Relaxed structures from a DFT study of interstitial H in amorphous Ga2O3

They can include metastable forms and reference structures, such as a clean host or a free molecule. Learned potentials proposed many of the starting structures, and made any amorphous part.

A periodic cell (Ga72HO108, charge +1), relaxed in r2SCAN:
181
Lattice="12.8654 0 0 0 12.8654 0 0 0 12.8654" pbc="T T T"
O 7.62 4.765 0.01
O 2.211 9.505 0.019
O 12.75 12.025 0.07
Ga 10.747 6.212 0.192
O 4.986 11.181 0.157
O 6.484 7.123 0.284
Ga 5.875 4.285 0.384
Ga 6.824 11.187 0.408
O 3.39 0.962 0.517
O 12.134 9.279 0.472
O 1.772 6.259 0.618
Ga 6.98 1.339 0.695
Ga 1.925 2.042 1.018
Ga 7.987 6.471 0.992
Ga 2.214 7.996 1.024
Ga 11.301 11.178 0.997
O 2.58 3.83 1.105
O 9.752 10.056 1.096
Ga 5.306 8.159 1.191
Ga 4.311 12.436 1.339
O 8.341 2.361 1.409
O 12.778 4.102 1.508
Ga 11.438 1.421 1.751
O 10.511 12.709 1.818
O 5.832 0.555 1.946
O 0.41 1.411 2.024
O 11.014 6.206 1.991
O 3.729 7.725 2.01
Ga 1.477 5.171 2.103
O 7.586 11.444 2.12
O 5.49 4.068 2.193
O 6.073 9.456 2.189
Ga 12.255 8.922 2.323
O 8.395 5.543 2.538
Ga 8.456 9.856 2.483
O 8.394 8.024 2.63
O 1.138 8.343 2.57
O 10.667 2.801 2.738
O 12.215 10.765 2.681
O 3.764 11.522 2.824
Ga 11.595 4.584 2.889
O 2.698 2.216 3.043
Ga 3.823 3.702 2.971
O 5.907 6.679 3.091
Ga 8.899 2.416 3.286
Ga 6.808 4.916 3.331
O 3.026 5.368 3.277
Ga 9.93 6.83 3.424
Ga 6.73 12.698 3.438
Ga 9.83 12.313 3.529
O 0.34 5.396 3.623
O 8.439 0.625 3.709
Ga 1.084 1.715 3.722
Ga 4.149 6.89 3.674
O 11.19 8.308 3.701
Ga 5.312 9.867 3.795
O 7.406 3.241 3.934
O 9.393 10.579 3.957
Ga 2.009 8.896 4.11
Ga 7.34 7.411 4.196
Ga 2.748 11.918 4.238
O 10.539 5.158 4.307
O 3.852 8.847 4.338
Ga 12.723 11.529 4.31
O 1.204 0.036 4.363
O 11.343 0.069 4.415
O 6.053 11.357 4.578
O 1.532 10.538 4.659
O 5.786 0.897 4.801
O 4.557 3.622 4.783
O 12.795 2.531 4.894
O 9.124 7.583 5.016
O 6.457 8.803 4.969
Ga 6.115 2.616 5.114
O 7.07 5.72 5.064
Ga 10.354 9.403 5.062
O 9.792 2.424 5.322
Ga 0.743 6.135 5.267
O 1.726 7.643 5.414
O 4.141 6.513 5.549
Ga 11.378 1.485 5.613
O 11.83 10.512 5.627
H 9.078 2.143 5.913
Ga 3.692 4.784 5.946
O 3.583 12.122 5.874
O 1.788 4.686 5.969
Ga 10.899 4.996 6.076
Ga 5.442 12.379 6.068
O 12.143 6.389 6.421
Ga 0.71 3.295 6.453
O 6.889 3.243 6.634
Ga 7.642 4.966 6.615
Ga 3.273 7.755 6.681
Ga 6.39 8.877 6.769
O 9.756 9.245 6.809
O 9.373 5.512 6.91
O 11.831 3.662 6.996
Ga 9.253 7.41 6.957
O 8.838 12.035 7.11
O 1.518 1.838 7.168
Ga 2.525 11.356 7.189
O 11.606 0.743 7.313
O 2.915 9.535 7.305
Ga 12.422 10.482 7.363
O 7.503 7.64 7.521
O 5.968 10.505 7.467
O 6.251 0.14 7.56
O 4.194 4.572 7.681
O 0.815 11.833 7.659
O 4.966 8.085 7.784
O 0.186 8.831 7.827
O 2.377 6.92 8.134
Ga 10.139 12.743 8.067
Ga 5.814 3.589 8.197
Ga 7.427 11.614 8.211
O 4.653 2.079 8.281
Ga 2.896 2.376 8.324
O 6.816 5.192 8.253
Ga 12.142 7.14 8.252
Ga 0.314 0.807 8.559
O 10.363 7.596 8.573
O 3.646 11.702 8.616
Ga 4.37 9.867 8.711
O 11.014 10.941 8.659
Ga 6.151 6.828 8.76
Ga 9.827 9.383 8.753
Ga 11.591 3.797 8.915
Ga 1.688 8.486 9.008
O 2.115 3.869 9.063
O 12.359 5.474 9.139
O 9.838 3.835 9.213
Ga 3.145 5.497 9.166
O 8.174 10.036 9.214
Ga 5.966 0.922 9.257
O 6.921 2.549 9.369
O 9.637 0.862 9.512
O 12.69 2.44 9.501
O 2.07 1.117 9.563
Ga 8.747 2.54 9.705
O 4.781 6.102 9.87
O 7.285 12.532 9.88
O 0.29 7.711 10.016
O 3.019 9.241 9.962
Ga 3.177 12.602 10.124
O 12.471 12.789 10.163
O 5.304 10.236 10.323
O 6.722 7.651 10.362
Ga 6.947 9.474 10.494
Ga 11.425 11.241 10.51
Ga 1.406 2.888 10.592
O 4.683 0.679 10.663
Ga 0.394 5.937 10.742
O 2.262 5.901 10.84
O 10.441 9.254 10.897
O 0.05 10.176 10.872
Ga 8.713 0.122 11.113
O 3.149 3.244 11.42
O 8.656 2.111 11.528
O 0.354 4.22 11.5
Ga 5.355 6.889 11.508
Ga 12.15 8.561 11.478
O 2.679 11.556 11.511
Ga 3.84 9.954 11.65
O 10.196 11.949 11.667
Ga 12.475 0.682 11.837
Ga 4.24 1.893 11.96
O 12.096 6.772 12.021
O 1.044 1.797 12.179
O 7.619 9.843 12.195
Ga 1.126 10.818 12.227
O 4.487 8.342 12.33
Ga 2.844 4.952 12.357
Ga 9.343 9.163 12.405
O 4.645 5.393 12.505
O 7.513 12.769 12.576
O 5.82 2.517 12.667
Ga 12.104 3.559 12.743
O 10.433 4.416 12.675
O 11.345 1.851 12.792
Ga 8.883 3.402 12.805
O 9.301 7.318 12.818

A periodic cell (Ga72HO108, charge +1), relaxed in HSE06:
181
Lattice="12.8654 0 0 0 12.8654 0 0 0 12.8654" pbc="T T T"
O 7.61 4.77 0.031
O 2.208 9.497 0.017
O 12.75 12.017 0.062
Ga 10.732 6.216 0.194
O 4.989 11.19 0.152
O 6.463 7.117 0.298
Ga 5.867 4.287 0.396
Ga 6.823 11.19 0.401
O 3.395 0.971 0.514
O 12.147 9.271 0.492
O 1.766 6.263 0.625
Ga 6.98 1.336 0.681
Ga 1.928 2.048 1.006
Ga 7.975 6.486 0.992
Ga 2.209 7.999 1.035
Ga 11.336 11.17 1.026
O 2.562 3.836 1.104
O 9.773 10.074 1.088
Ga 5.29 8.171 1.188
Ga 4.31 12.439 1.332
O 8.337 2.36 1.394
O 12.763 4.111 1.504
Ga 11.445 1.433 1.744
O 10.55 12.708 1.837
O 5.845 0.539 1.931
O 0.415 1.433 2.016
O 10.999 6.205 1.992
O 3.725 7.703 2.002
Ga 1.473 5.17 2.101
O 7.583 11.423 2.114
O 5.484 4.081 2.205
O 6.039 9.461 2.189
Ga 12.266 8.913 2.336
O 8.385 5.581 2.546
Ga 8.498 9.87 2.48
O 8.387 8.052 2.639
O 1.147 8.349 2.588
O 10.663 2.8 2.734
O 12.233 10.754 2.697
O 3.736 11.55 2.809
Ga 11.592 4.594 2.886
O 2.695 2.231 3.045
Ga 3.82 3.709 2.985
O 5.905 6.685 3.107
Ga 8.896 2.41 3.267
Ga 6.809 4.933 3.335
O 3.021 5.368 3.276
Ga 9.92 6.83 3.424
Ga 6.737 12.687 3.421
Ga 9.849 12.324 3.538
O 0.341 5.395 3.622
O 8.444 0.62 3.684
Ga 1.088 1.712 3.714
Ga 4.146 6.889 3.673
O 11.179 8.311 3.695
Ga 5.323 9.853 3.808
O 7.419 3.256 3.921
O 9.415 10.591 3.955
Ga 2.015 8.898 4.128
Ga 7.339 7.422 4.196
Ga 2.744 11.923 4.234
O 1.2 0.03 4.34
O 10.547 5.162 4.308
O 3.854 8.838 4.319
Ga 12.73 11.519 4.326
O 11.35 0.047 4.447
O 6.027 11.371 4.57
O 1.544 10.541 4.669
O 5.809 0.918 4.777
O 4.556 3.626 4.789
O 12.806 2.51 4.901
O 9.122 7.578 5.013
O 6.461 8.808 4.986
Ga 6.125 2.637 5.095
O 7.073 5.728 5.067
Ga 10.362 9.406 5.061
O 9.799 2.395 5.319
Ga 0.751 6.131 5.266
O 1.726 7.641 5.422
O 4.121 6.513 5.547
Ga 11.387 1.476 5.621
O 11.85 10.487 5.637
H 9.087 2.126 5.909
O 3.575 12.147 5.868
O 1.786 4.679 5.968
Ga 3.69 4.785 5.952
Ga 5.425 12.429 6.033
Ga 10.903 5.007 6.075
O 12.154 6.386 6.422
Ga 0.709 3.29 6.451
O 6.888 3.256 6.619
Ga 7.641 4.978 6.617
Ga 3.273 7.749 6.697
Ga 6.388 8.855 6.785
O 9.741 9.245 6.795
O 9.375 5.516 6.903
O 11.836 3.672 6.991
Ga 9.249 7.411 6.952
O 8.834 12.025 7.134
O 1.516 1.844 7.177
Ga 2.54 11.351 7.187
O 11.606 0.739 7.321
O 2.959 9.54 7.283
Ga 12.442 10.474 7.373
O 6.23 0.112 7.546
O 7.507 7.627 7.53
O 5.981 10.462 7.519
O 4.194 4.572 7.683
O 0.828 11.826 7.651
O 4.97 8.056 7.788
O 0.205 8.825 7.847
O 2.382 6.918 8.15
Ga 10.138 12.743 8.071
Ga 5.811 3.585 8.179
O 6.807 5.188 8.249
Ga 7.414 11.6 8.211
O 4.651 2.077 8.259
Ga 2.895 2.363 8.332
Ga 12.145 7.142 8.251
Ga 0.315 0.808 8.563
O 10.373 7.617 8.554
O 3.647 11.695 8.619
Ga 9.822 9.396 8.727
Ga 4.382 9.866 8.707
O 11.024 10.933 8.655
Ga 6.145 6.816 8.773
Ga 11.597 3.801 8.911
Ga 1.688 8.463 9.038
O 2.135 3.858 9.077
O 12.36 5.481 9.138
Ga 5.962 0.923 9.236
O 9.851 3.832 9.224
Ga 3.146 5.489 9.177
O 8.184 10.033 9.233
O 6.921 2.546 9.341
O 9.613 0.872 9.495
O 12.699 2.445 9.488
O 2.068 1.106 9.56
Ga 8.742 2.549 9.697
O 4.776 6.095 9.882
O 7.272 12.538 9.864
O 0.287 7.709 10.036
O 3.02 9.247 9.95
Ga 3.181 12.598 10.122
O 12.461 12.792 10.163
O 5.305 10.214 10.329
O 6.715 7.641 10.37
Ga 6.951 9.461 10.498
Ga 11.422 11.237 10.509
O 4.674 0.7 10.644
Ga 1.401 2.891 10.596
Ga 0.38 5.933 10.75
O 2.247 5.884 10.845
O 10.45 9.252 10.914
O 0.043 10.175 10.886
Ga 8.701 0.124 11.092
O 3.136 3.242 11.438
O 8.643 2.123 11.517
O 0.326 4.21 11.489
Ga 5.348 6.886 11.515
Ga 12.146 8.561 11.493
O 2.684 11.546 11.504
Ga 3.842 9.948 11.641
O 10.176 11.952 11.627
Ga 12.48 0.679 11.836
Ga 4.24 1.897 11.956
O 12.081 6.77 12.025
O 1.048 1.789 12.172
O 7.621 9.841 12.197
Ga 1.134 10.813 12.223
O 4.484 8.342 12.327
Ga 2.842 4.954 12.365
Ga 9.347 9.176 12.405
O 4.641 5.385 12.503
O 7.513 12.768 12.566
O 5.813 2.52 12.676
Ga 12.086 3.569 12.743
O 10.417 4.42 12.682
O 11.357 1.852 12.789
Ga 8.867 3.41 12.794
O 9.294 7.331 12.833

A periodic cell (Ga72HO108, charge +1), relaxed in r2SCAN:
181
Lattice="12.8654 0 0 0 12.8654 0 0 0 12.8654" pbc="T T T"
Ga 8.882 3.38 0.029
O 7.611 4.751 0.021
O 2.236 9.546 0.029
O 12.737 12.033 0.073
Ga 10.711 6.204 0.17
O 5.015 11.22 0.162
O 6.477 7.127 0.262
Ga 5.872 4.264 0.389
O 3.364 0.937 0.54
O 12.222 9.282 0.525
Ga 6.852 11.224 0.451
O 1.783 6.277 0.585
Ga 6.985 1.36 0.786
Ga 1.883 2.031 0.983
Ga 7.968 6.453 0.96
Ga 2.226 8.016 1.007
O 2.57 3.818 1.095
O 9.807 10.069 1.146
Ga 11.387 11.152 1.083
Ga 5.327 8.179 1.183
O 12.783 4.115 1.434
Ga 4.322 12.435 1.369
O 8.34 2.373 1.496
Ga 11.424 1.429 1.728
O 10.551 12.688 1.846
O 5.83 0.551 2.007
O 0.397 1.423 2.019
O 11.018 6.245 1.954
O 3.742 7.749 1.981
Ga 1.48 5.181 2.06
O 5.484 4.062 2.199
O 6.079 9.508 2.159
O 7.642 11.483 2.169
Ga 12.302 8.878 2.341
O 8.373 5.577 2.532
Ga 8.491 9.883 2.514
O 8.4 8.058 2.625
O 1.179 8.323 2.588
O 10.685 2.821 2.692
Ga 11.601 4.596 2.808
O 12.247 10.727 2.755
O 3.803 11.484 2.858
O 2.707 2.207 3.034
Ga 3.805 3.704 2.966
O 5.896 6.712 3.037
O 3.031 5.385 3.243
Ga 6.791 4.923 3.315
Ga 9.913 6.805 3.399
Ga 9.003 2.483 3.529
Ga 9.843 12.32 3.54
Ga 6.77 12.729 3.493
O 0.345 5.378 3.555
Ga 4.143 6.911 3.648
Ga 1.092 1.727 3.711
O 11.228 8.25 3.694
Ga 5.274 9.925 3.75
O 8.487 0.656 3.813
O 7.404 3.274 3.983
O 9.424 10.575 4.017
Ga 7.318 7.442 4.146
Ga 2.002 8.893 4.143
O 10.532 5.167 4.208
Ga 2.756 11.913 4.248
O 1.217 0.034 4.33
O 3.845 8.859 4.321
Ga 12.733 11.545 4.367
O 11.336 0.069 4.466
O 6.081 11.361 4.593
O 1.547 10.54 4.715
O 5.788 0.889 4.838
O 4.527 3.626 4.776
O 12.834 2.543 4.895
O 6.434 8.827 4.929
O 6.995 5.766 5.03
O 9.105 7.587 4.995
Ga 10.446 9.343 4.999
Ga 6.082 2.615 5.113
Ga 0.67 6.098 5.214
O 9.938 2.7 5.321
O 1.669 7.621 5.42
O 4.114 6.536 5.531
Ga 11.346 1.553 5.587
O 11.85 10.484 5.658
Ga 10.631 4.473 5.885
Ga 3.664 4.801 5.923
O 3.588 12.127 5.883
O 1.774 4.689 5.951
Ga 5.447 12.354 6.096
O 12.05 6.265 6.286
Ga 0.722 3.288 6.465
Ga 7.546 4.923 6.532
O 6.756 3.262 6.657
Ga 3.213 7.736 6.678
Ga 6.345 8.891 6.721
O 9.297 5.355 6.778
O 10.066 8.998 6.814
Ga 9.248 7.253 6.886
O 11.859 3.634 7.048
O 1.51 1.804 7.164
Ga 2.518 11.333 7.173
O 11.596 0.745 7.271
O 2.892 9.511 7.305
Ga 12.445 10.396 7.402
O 5.907 10.548 7.407
O 8.858 11.742 7.38
O 7.568 7.767 7.508
O 6.252 0.196 7.587
O 4.177 4.646 7.667
O 0.807 11.776 7.656
O 4.977 8.102 7.781
O 0.136 8.716 7.911
Ga 12.18 6.988 7.991
Ga 9.446 10.072 8.11
Ga 10.157 12.855 8.103
Ga 5.759 3.696 8.221
O 6.823 5.275 8.201
O 2.367 6.915 8.157
O 4.641 2.145 8.311
Ga 2.869 2.329 8.334
Ga 7.209 11.66 8.381
O 10.342 7.16 8.506
Ga 0.294 0.78 8.561
O 11.023 11 8.616
O 3.647 11.694 8.598
Ga 4.356 9.859 8.71
Ga 6.155 6.879 8.751
Ga 11.66 3.846 8.934
H 10.11 6.362 9.013
O 2.118 3.838 9.057
O 12.49 5.524 9.113
Ga 1.693 8.446 9.088
Ga 3.143 5.478 9.163
O 8.046 10.097 9.249
Ga 5.959 1.074 9.284
O 9.512 1.035 9.398
O 6.903 2.709 9.404
O 9.921 4.032 9.364
O 12.68 2.425 9.499
O 2.048 1.082 9.56
Ga 8.745 2.737 9.72
O 4.795 6.101 9.856
O 3.052 9.251 9.966
O 7.227 12.669 9.951
Ga 3.191 12.597 10.107
O 12.386 12.769 10.109
O 0.473 7.77 10.263
O 5.332 10.261 10.306
O 6.741 7.631 10.374
Ga 11.338 11.143 10.522
Ga 1.386 2.871 10.595
Ga 6.933 9.434 10.582
O 4.669 0.709 10.652
O 2.301 5.842 10.841
Ga 0.428 5.978 10.78
O 0.065 10.227 10.865
Ga 8.683 0.257 11.128
O 10.518 9.337 11.054
O 3.125 3.201 11.441
O 0.307 4.22 11.44
O 8.651 2.185 11.516
Ga 5.344 6.871 11.505
Ga 12.204 8.585 11.538
O 2.707 11.572 11.509
O 10.182 12.112 11.57
Ga 3.851 9.975 11.652
Ga 12.367 0.649 11.787
Ga 4.229 1.865 11.995
O 12.033 6.759 11.995
O 0.971 1.776 12.16
O 7.64 9.863 12.244
Ga 1.139 10.851 12.21
O 4.518 8.365 12.307
Ga 2.862 4.922 12.356
O 4.654 5.371 12.498
Ga 9.368 9.171 12.463
O 7.534 12.816 12.632
O 5.806 2.491 12.705
Ga 12.079 3.548 12.695
O 10.406 4.406 12.694
O 11.295 1.849 12.773
O 9.269 7.319 12.805

A periodic cell (Ga72HO108, charge +1), relaxed in HSE06:
181
Lattice="12.8654 0 0 0 12.8654 0 0 0 12.8654" pbc="T T T"
Ga 8.859 3.391 0.024
O 2.235 9.541 0.025
O 7.6 4.764 0.057
O 12.742 12.028 0.066
Ga 10.686 6.204 0.173
O 5.02 11.23 0.156
O 6.457 7.129 0.274
Ga 5.865 4.267 0.408
Ga 6.852 11.227 0.443
O 3.373 0.945 0.542
O 12.229 9.279 0.539
O 1.774 6.28 0.588
Ga 6.983 1.357 0.783
Ga 1.891 2.039 0.975
Ga 7.95 6.483 0.986
Ga 2.217 8.018 1.011
O 2.558 3.825 1.093
O 9.822 10.082 1.136
Ga 11.41 11.15 1.095
Ga 5.303 8.197 1.169
O 12.771 4.117 1.428
Ga 4.324 12.435 1.366
O 8.336 2.372 1.488
Ga 11.435 1.437 1.719
O 10.586 12.689 1.863
O 5.843 0.536 2.002
O 0.406 1.439 2.011
O 10.996 6.231 1.956
O 3.736 7.723 1.966
Ga 1.479 5.178 2.055
O 5.478 4.067 2.215
O 6.046 9.511 2.151
O 7.638 11.46 2.162
Ga 12.308 8.877 2.352
Ga 8.527 9.89 2.51
O 8.36 5.608 2.556
O 8.388 8.078 2.626
O 1.182 8.332 2.596
O 10.683 2.814 2.69
Ga 11.601 4.597 2.805
O 12.252 10.72 2.767
O 3.789 11.504 2.849
O 2.703 2.223 3.038
Ga 3.804 3.709 2.987
O 5.894 6.707 3.05
O 3.028 5.384 3.243
Ga 6.788 4.928 3.328
Ga 9.907 6.79 3.408
Ga 8.999 2.469 3.511
O 0.348 5.375 3.548
Ga 9.863 12.321 3.546
Ga 6.776 12.715 3.485
Ga 4.143 6.909 3.644
Ga 1.096 1.72 3.705
O 11.213 8.25 3.683
O 8.495 0.643 3.791
Ga 5.285 9.91 3.754
O 7.413 3.277 3.98
O 9.446 10.577 4.014
Ga 7.315 7.444 4.143
Ga 2.011 8.892 4.149
O 10.544 5.157 4.213
Ga 2.758 11.917 4.245
O 1.216 0.026 4.312
O 3.849 8.846 4.291
Ga 12.745 11.529 4.379
O 11.341 0.039 4.499
O 6.064 11.363 4.586
O 1.56 10.541 4.711
O 5.816 0.893 4.832
O 4.528 3.625 4.787
O 12.84 2.52 4.9
O 6.437 8.826 4.937
O 6.987 5.769 5.037
O 9.102 7.574 4.986
Ga 10.457 9.34 4.999
Ga 6.09 2.62 5.108
Ga 0.68 6.097 5.206
O 9.944 2.672 5.315
O 1.674 7.622 5.422
O 4.097 6.538 5.533
Ga 11.356 1.535 5.589
O 11.878 10.45 5.669
Ga 10.597 4.433 5.876
O 1.775 4.683 5.945
Ga 3.665 4.804 5.931
O 3.585 12.143 5.878
Ga 5.442 12.369 6.081
O 12.072 6.289 6.273
Ga 0.717 3.289 6.457
Ga 7.53 4.938 6.542
O 6.752 3.274 6.65
Ga 3.208 7.735 6.689
Ga 6.346 8.879 6.728
O 9.288 5.349 6.764
O 10.036 9.005 6.8
Ga 9.241 7.249 6.874
O 11.862 3.66 7.04
O 1.507 1.818 7.172
Ga 2.529 11.333 7.17
O 11.596 0.755 7.283
O 2.93 9.521 7.273
Ga 12.461 10.387 7.419
O 5.918 10.533 7.414
O 8.865 11.755 7.395
O 7.562 7.745 7.5
O 6.241 0.183 7.58
O 0.817 11.768 7.649
O 4.175 4.645 7.672
O 4.983 8.094 7.787
Ga 12.181 6.984 7.967
O 0.139 8.71 7.963
Ga 9.449 10.085 8.102
Ga 10.162 12.863 8.116
Ga 5.756 3.688 8.213
O 6.809 5.271 8.208
O 2.372 6.92 8.173
O 4.639 2.144 8.303
Ga 2.868 2.324 8.34
Ga 7.206 11.656 8.375
O 10.345 7.154 8.479
Ga 0.295 0.794 8.566
O 11.028 10.996 8.614
O 3.649 11.692 8.595
Ga 4.363 9.86 8.694
Ga 6.148 6.874 8.761
Ga 11.669 3.864 8.931
H 10.113 6.365 8.992
O 2.137 3.831 9.07
O 12.493 5.549 9.119
Ga 1.692 8.423 9.128
Ga 3.145 5.474 9.173
O 8.047 10.09 9.236
Ga 5.959 1.074 9.271
O 9.495 1.041 9.394
O 6.907 2.704 9.387
O 9.931 4.025 9.357
O 12.692 2.442 9.485
O 2.048 1.073 9.553
Ga 8.745 2.742 9.717
O 4.789 6.107 9.866
O 3.053 9.269 9.945
O 7.219 12.67 9.939
Ga 3.196 12.596 10.102
O 12.372 12.784 10.109
O 5.334 10.246 10.296
O 6.738 7.63 10.377
O 0.523 7.781 10.352
Ga 11.332 11.146 10.523
O 4.661 0.726 10.639
Ga 1.386 2.885 10.599
Ga 6.937 9.432 10.573
O 2.29 5.815 10.846
Ga 0.418 5.98 10.799
O 0.051 10.237 10.876
Ga 8.671 0.262 11.117
O 10.522 9.333 11.066
O 0.277 4.215 11.429
O 8.645 2.196 11.512
O 3.121 3.2 11.457
Ga 5.346 6.872 11.51
O 2.71 11.565 11.498
O 10.152 12.097 11.54
Ga 12.2 8.589 11.561
Ga 3.851 9.972 11.632
Ga 12.397 0.653 11.788
Ga 4.232 1.868 11.994
O 11.995 6.756 11.988
O 0.992 1.772 12.151
O 7.641 9.867 12.235
Ga 1.146 10.846 12.203
O 4.516 8.37 12.293
Ga 2.868 4.923 12.364
O 4.657 5.366 12.496
Ga 9.365 9.18 12.462
O 7.532 12.82 12.626
O 5.801 2.496 12.719
Ga 12.057 3.561 12.695
O 10.387 4.406 12.701
O 11.318 1.846 12.767
O 9.256 7.332 12.828

A periodic cell (Ga72HO108, charge +1), relaxed in r2SCAN:
181
Lattice="12.8654 0 0 0 12.8654 0 0 0 12.8654" pbc="T T T"
O 2.19 9.534 0.019
O 9.254 7.385 0.11
O 12.732 12.06 0.086
O 6.478 7.097 0.222
O 4.963 11.196 0.178
Ga 5.799 4.192 0.308
Ga 10.735 6.271 0.276
Ga 6.795 11.214 0.393
O 3.348 0.931 0.523
O 12.098 9.296 0.533
O 1.783 6.302 0.606
Ga 6.991 1.338 0.744
Ga 7.921 6.176 0.685
Ga 1.911 2.057 1.015
Ga 2.242 8.03 1.026
O 2.558 3.852 1.088
O 9.722 10.14 1.105
Ga 11.328 11.197 1.054
Ga 5.365 8.145 1.207
O 8.345 2.361 1.433
Ga 4.317 12.455 1.371
O 12.767 4.182 1.455
Ga 11.422 1.468 1.74
H 8.687 7.944 1.758
O 10.53 12.74 1.851
O 5.8 0.614 1.988
O 0.391 1.472 2.026
O 3.761 7.772 2.005
O 5.474 4.086 2.14
Ga 1.482 5.215 2.088
O 11.074 6.335 2.052
O 7.556 11.582 2.118
O 6.162 9.476 2.173
O 8.311 5.625 2.391
Ga 12.285 8.944 2.376
Ga 8.458 10.066 2.525
O 1.164 8.369 2.588
O 10.679 2.864 2.698
O 8.565 8.212 2.689
O 12.221 10.792 2.74
Ga 11.62 4.61 2.863
O 3.815 11.487 2.852
O 2.705 2.231 3.01
Ga 3.816 3.724 2.955
O 5.917 6.744 3.054
Ga 6.807 4.916 3.244
O 3.043 5.404 3.242
Ga 6.744 12.792 3.476
Ga 9.032 2.517 3.583
O 0.355 5.399 3.608
Ga 10.08 6.878 3.56
Ga 9.871 12.425 3.585
Ga 1.095 1.752 3.72
Ga 4.149 6.925 3.67
O 8.476 0.708 3.807
O 11.248 8.382 3.826
Ga 5.319 9.915 3.762
O 7.395 3.264 3.904
O 9.422 10.683 3.997
O 10.531 5.173 4.248
Ga 2.011 8.905 4.152
Ga 2.772 11.912 4.243
O 1.248 0.056 4.319
Ga 7.284 7.349 4.256
O 3.864 8.874 4.328
Ga 12.747 11.598 4.354
O 11.378 0.162 4.459
O 6.096 11.383 4.574
O 1.539 10.555 4.7
O 5.762 0.926 4.811
O 4.535 3.636 4.754
O 12.856 2.577 4.907
O 6.471 8.823 4.945
O 6.972 5.657 5.032
O 9.031 7.492 4.979
Ga 6.105 2.648 5.094
Ga 10.419 9.544 5.104
O 9.953 2.742 5.346
Ga 0.668 6.122 5.286
O 1.702 7.624 5.419
O 4.144 6.532 5.541
Ga 11.368 1.604 5.658
O 11.858 10.61 5.694
Ga 3.692 4.797 5.934
O 3.599 12.122 5.876
Ga 10.652 4.525 5.955
O 1.795 4.713 5.975
Ga 5.456 12.387 6.065
O 12.033 6.268 6.359
Ga 0.753 3.309 6.481
O 6.806 3.247 6.64
Ga 7.569 4.944 6.607
Ga 3.25 7.739 6.691
O 9.323 5.411 6.842
Ga 6.395 8.86 6.755
O 9.787 9.158 6.765
Ga 9.273 7.313 6.904
O 11.876 3.601 7.053
O 8.851 11.912 7.09
O 1.521 1.813 7.17
Ga 2.532 11.336 7.175
O 11.612 0.723 7.305
O 2.915 9.518 7.291
Ga 12.453 10.451 7.428
O 7.507 7.586 7.459
O 5.974 10.479 7.469
O 6.274 0.125 7.554
O 4.183 4.565 7.673
O 0.835 11.803 7.705
O 4.971 8.072 7.777
O 0.16 8.757 7.853
Ga 10.118 12.735 7.999
O 2.364 6.903 8.142
Ga 12.09 7.049 8.093
Ga 5.79 3.572 8.215
Ga 7.429 11.578 8.202
O 4.645 2.058 8.304
Ga 2.888 2.336 8.335
O 6.799 5.176 8.274
O 10.338 7.532 8.542
Ga 0.292 0.807 8.564
O 3.665 11.682 8.592
Ga 9.821 9.327 8.721
Ga 4.372 9.845 8.703
O 11.007 10.886 8.658
Ga 6.144 6.818 8.751
Ga 11.619 3.822 8.939
O 2.105 3.843 9.05
O 12.395 5.511 9.129
Ga 1.672 8.437 9.052
Ga 3.131 5.47 9.153
O 8.175 9.984 9.201
Ga 5.973 0.9 9.252
O 9.874 3.86 9.285
O 9.596 0.841 9.44
O 6.928 2.53 9.363
O 12.685 2.432 9.527
O 2.053 1.09 9.568
Ga 8.765 2.537 9.665
O 4.756 6.107 9.856
O 7.266 12.482 9.872
O 3.022 9.231 9.954
Ga 3.172 12.575 10.09
O 0.352 7.754 10.156
O 12.426 12.797 10.168
O 5.296 10.225 10.326
O 6.707 7.643 10.352
Ga 6.939 9.465 10.489
Ga 11.384 11.25 10.497
O 4.677 0.637 10.646
Ga 1.393 2.893 10.595
O 2.254 5.864 10.83
Ga 0.38 5.973 10.757
O 10.427 9.206 10.912
O 0.003 10.212 10.913
Ga 8.679 0.115 11.083
O 3.142 3.217 11.419
O 8.697 2.062 11.482
O 0.307 4.234 11.467
Ga 5.302 6.9 11.484
Ga 12.151 8.572 11.516
O 2.671 11.553 11.49
Ga 3.823 9.952 11.646
O 10.119 11.904 11.632
Ga 12.459 0.712 11.828
Ga 4.199 1.825 11.945
O 12.038 6.773 12.042
O 1.033 1.808 12.179
O 7.592 9.853 12.2
Ga 1.117 10.86 12.223
Ga 2.829 4.946 12.348
O 4.486 8.355 12.352
Ga 9.338 9.254 12.397
O 4.625 5.383 12.483
O 7.474 12.787 12.56
O 5.779 2.436 12.654
Ga 12.054 3.618 12.723
O 7.551 4.602 12.662
O 11.321 1.894 12.776
Ga 8.917 3.289 12.809
O 10.367 4.468 12.758
